Relaxed surfaces of CuRh3 (R-3m)

Miller indices refer to the conventional cell with roughly a = 2.7 Å, c = 26.0 Å. A slab's termination, or an adsorbate's site, needn't be the most stable one. Unless it was free, the lattice is the bulk crystal's, which may come from another functional.

A (0001) slab (2 Cu and 6 Rh atoms), relaxed in r2SCAN with the first 4 atoms held:
8
Lattice="2.6741 0 0 -1.3371 2.3158 0 0 0 29.3879" pbc="T T F"
Rh 1.337 0.772 11.459
Rh 0 0 13.64
Cu 0 1.544 15.748
Rh 1.337 0.772 17.856
Cu 0 0 7.198
Rh 0 1.544 9.281
Rh 0 0 20.026
Rh 0 1.544 22.185

A (10-14) slab (7 Cu and 21 Rh atoms), relaxed in r2SCAN:
28
Lattice="2.6741 0 0 0 9.1169 0 0 0 27.4384" pbc="T T F"
Rh 0 1.531 7.241
Rh 1.337 3.818 7.209
Rh 0 6.116 7.226
Cu 1.337 8.408 7.262
Cu 0 0.012 9.387
Rh 1.337 2.233 9.374
Rh 0 4.572 9.36
Rh 1.337 6.894 9.369
Cu 1.337 0.783 11.545
Rh 0 3.028 11.528
Rh 1.337 5.327 11.527
Rh 0 7.65 11.535
Cu 0 1.569 13.719
Rh 1.337 3.813 13.725
Rh 0 6.127 13.719
Rh 1.337 8.441 13.713
Rh 0 0.109 15.911
Cu 1.337 2.354 15.893
Rh 0 4.605 15.903
Rh 1.337 6.927 15.911
Rh 1.337 0.905 18.065
Cu 0 3.126 18.051
Rh 1.337 5.36 18.069
Rh 0 7.682 18.079
Rh 0 1.607 20.197
Cu 1.337 3.847 20.177
Rh 0 6.138 20.213
Rh 1.337 8.437 20.229

A (10-11) slab (14 Cu and 42 Rh atoms), relaxed in r2SCAN:
56
Lattice="2.6741 0 0 0 17.2255 0 0 0 30.4856" pbc="T T F"
Cu 0 0.086 7.469
Rh 1.337 2.24 7.836
Rh 0 10.869 7.861
Rh 0 4.434 8.36
Rh 1.337 13.029 8.381
Rh 1.337 6.635 8.926
Rh 0 15.218 8.861
Cu 0 8.809 9.47
Cu 1.337 0.198 9.562
Rh 0 2.373 10.074
Rh 1.337 10.951 10.084
Rh 1.337 4.638 10.637
Rh 0 13.221 10.661
Rh 0 6.881 11.204
Rh 1.337 15.463 11.171
Cu 0 0.415 11.798
Cu 1.337 9.025 11.805
Rh 1.337 2.597 12.352
Rh 0 11.183 12.375
Rh 0 4.819 12.923
Rh 1.337 13.411 12.934
Rh 1.337 7.064 13.5
Rh 0 15.667 13.47
Cu 1.337 0.624 14.079
Cu 0 9.236 14.107
Rh 0 2.796 14.673
Rh 1.337 11.405 14.703
Rh 1.337 5.033 15.243
Rh 0 13.646 15.243
Rh 0 7.269 15.812
Rh 1.337 15.886 15.783
Cu 0 0.83 16.378
Cu 1.337 9.442 16.406
Rh 1.337 3.002 16.986
Rh 0 11.624 17.016
Rh 0 5.246 17.563
Rh 1.337 13.88 17.552
Rh 1.337 7.469 18.134
Rh 0 16.108 18.111
Cu 1.337 1.04 18.681
Cu 0 9.65 18.688
Rh 0 3.184 19.282
Rh 1.337 11.829 19.315
Rh 1.337 5.428 19.849
Rh 0 14.071 19.825
Rh 0 7.693 20.412
Rh 1.337 16.34 20.401
Cu 1.337 9.868 20.924
Cu 0 1.256 21.015
Rh 1.337 3.43 21.559
Rh 0 12.074 21.625
Rh 0 5.632 22.126
Rh 1.337 14.262 22.104
Rh 1.337 7.825 22.65
Rh 0 16.423 22.625
Cu 0 9.979 23.016

A (10-17) slab (14 Cu and 42 Rh atoms), relaxed in r2SCAN:
56
Lattice="2.6741 0 0 0 20.2764 0 0 0 28.0563" pbc="T T F"
Cu 0 0.069 7.36
Rh 0 7.914 7.739
Rh 1.337 18.106 7.699
Rh 1.337 5.702 8.185
Rh 0 15.876 8.179
Rh 0 3.494 8.666
Rh 1.337 13.637 8.69
Cu 1.337 1.306 9.107
Cu 0 11.454 9.16
Rh 1.337 9.246 9.577
Rh 0 19.354 9.645
Rh 0 6.943 10.112
Rh 1.337 17.065 10.118
Rh 1.337 4.627 10.62
Rh 0 14.777 10.621
Cu 0 2.452 11.082
Cu 1.337 12.599 11.107
Rh 1.337 0.272 11.58
Rh 0 10.404 11.572
Rh 1.337 8.133 12.059
Rh 0 18.269 12.059
Rh 0 5.882 12.544
Rh 1.337 16.018 12.56
Cu 1.337 3.695 13.049
Cu 0 13.832 13.053
Rh 0 1.511 13.529
Rh 1.337 11.646 13.539
Rh 0 9.389 14.028
Rh 1.337 19.527 14.028
Rh 1.337 7.133 14.517
Rh 0 17.268 14.527
Cu 0 4.946 15.003
Cu 1.337 15.084 15.007
Rh 1.337 2.761 15.497
Rh 0 12.897 15.512
Rh 0 0.509 15.998
Rh 1.337 10.646 15.998
Rh 0 8.375 16.484
Rh 1.337 18.506 16.477
Cu 1.337 6.179 16.949
Cu 0 16.327 16.974
Rh 0 4.002 17.435
Rh 1.337 14.151 17.436
Rh 1.337 1.714 17.938
Rh 0 11.835 17.944
Rh 0 19.701 18.411
Rh 1.337 9.532 18.479
Cu 0 7.325 18.896
Cu 1.337 17.473 18.95
Rh 1.337 5.141 19.366
Rh 0 15.284 19.39
Rh 0 2.902 19.877
Rh 1.337 13.076 19.871
Rh 0 10.865 20.317
Rh 1.337 0.673 20.357
Cu 0 18.71 20.696
